Relaxed surfaces of CuNa15Si16N16O16 (P1)

Miller indices refer to the conventional cell with roughly a = 10.7 Å, b = 10.1 Å, c = 9.6 Å, alpha = 61.6°, beta = 90.0°, gamma = 58.2°. A slab's termination, or an adsorbate's site, needn't be the most stable one. Unless it was free, the lattice is the bulk crystal's, which may come from another functional.

A (010) slab (2 Cu, 32 N, 30 Na, 32 O and 32 Si atoms), relaxed in r2SCAN with the first 40 atoms held:
128
Lattice="9.6401 0 0 0.0124 10.6857 0 0 0 27.7889" pbc="T T F"
O 2.289 5.313 12.345
O 7.069 5.378 12.32
O 9.505 7.943 12.345
O 2.241 0.026 12.355
O 4.654 2.746 12.353
O 9.513 2.834 12.377
O 4.655 8.012 12.353
O 6.979 10.64 12.37
Na 4.729 0.395 12.712
Na 7.257 2.257 12.713
Na 2.297 2.463 12.719
Na 4.728 5.641 12.72
Na 9.545 5.592 12.716
Na 2.309 7.643 12.709
Na 7.156 7.706 12.701
Cu 0.545 0.187 13.221
Na 4.76 3.021 14.603
Na 9.564 3.006 14.605
Na 2.339 5.043 14.617
Na 7.149 5.042 14.584
Na 4.799 8.26 14.605
Na 9.562 8.274 14.583
Na 7.152 10.343 14.568
Na 2.565 10.235 14.703
O 9.417 0.036 14.94
O 4.746 0.011 14.953
O 2.294 2.694 14.962
O 7.101 2.684 14.973
O 4.694 5.367 14.999
O 9.522 5.352 14.989
O 2.311 7.954 14.975
O 7.13 7.96 14.956
Si 0.106 0.48 16.472
Si 4.945 0.474 16.481
Si 2.524 2.214 16.474
Si 7.34 2.216 16.489
Si 0.121 5.796 16.514
Si 4.927 5.793 16.534
Si 2.533 7.524 16.51
Si 7.354 7.536 16.489
Na 4.743 2.965 7.493
Na 9.555 2.953 7.506
Na 2.323 5.076 7.478
Na 7.159 5.082 7.471
Na 4.736 8.319 7.479
Na 9.557 8.329 7.483
Na 7.15 10.435 7.505
Na 2.321 10.453 7.49
O 9.48 0.006 7.846
O 2.279 2.677 7.791
O 7.097 2.691 7.813
O 4.674 5.362 7.777
O 9.518 5.361 7.78
O 2.265 8.074 7.81
O 7.09 8.061 7.789
O 4.687 10.681 7.829
Si 4.902 0.469 9.348
Si 2.493 2.232 9.322
Si 7.311 2.23 9.341
Si 0.083 5.83 9.306
Si 4.903 5.826 9.301
Si 2.493 7.59 9.325
Si 7.313 7.588 9.31
Si 0.063 0.466 9.372
N 6.609 6.014 9.641
N 1.778 0.67 9.685
N 6.606 0.665 9.698
N 4.196 2.037 9.685
N 9.01 2.038 9.709
N 1.788 6.022 9.67
N 4.198 7.392 9.665
N 9.02 7.398 9.656
N 9.009 4.726 10.449
N 1.783 3.346 10.459
N 6.606 3.34 10.489
N 4.2 4.72 10.455
N 1.786 8.678 10.504
N 6.604 8.672 10.483
N 4.192 10.06 10.517
N 9.018 10.051 10.537
Si 0.083 3.174 10.825
Si 4.905 3.163 10.823
Si 2.5 4.901 10.806
Si 7.31 4.91 10.804
Si 0.077 8.482 10.847
Si 4.904 8.486 10.836
Si 2.486 10.237 10.811
Si 7.315 10.233 10.863
N 1.816 0.627 16.774
N 6.642 0.654 16.833
N 4.227 2.026 16.821
N 9.046 2.029 16.832
N 1.823 5.976 16.866
N 6.638 5.983 16.859
N 4.237 7.365 16.858
N 9.056 7.361 16.856
N 1.817 3.292 17.649
N 6.628 3.306 17.649
N 6.656 8.672 17.63
N 4.241 10.04 17.632
N 9.068 10.038 17.609
N 4.218 4.687 17.689
N 9.044 4.684 17.662
N 1.84 8.659 17.654
Si 0.118 3.117 18.008
Si 4.92 3.116 18.02
Si 7.343 4.85 17.971
Si 2.512 4.863 18.039
Si 0.135 8.474 17.994
Si 4.959 8.49 17.957
Si 2.529 10.242 17.978
Si 7.367 10.24 17.96
O 2.303 0.072 19.481
O 4.721 2.555 19.505
O 9.501 2.648 19.523
O 7.12 5.248 19.54
O 2.136 5.266 19.536
O 4.732 8.041 19.521
O 9.554 8.064 19.535
O 7.161 10.651 19.512
Cu 5.697 6.433 19.649
Na 0.01 0.345 19.791
Na 4.712 0.306 19.822
Na 2.421 7.54 19.824
Na 7.135 2.429 19.871
Na 2.384 2.545 19.909
Na 9.52 5.655 19.854
Na 7.396 8.428 20.131
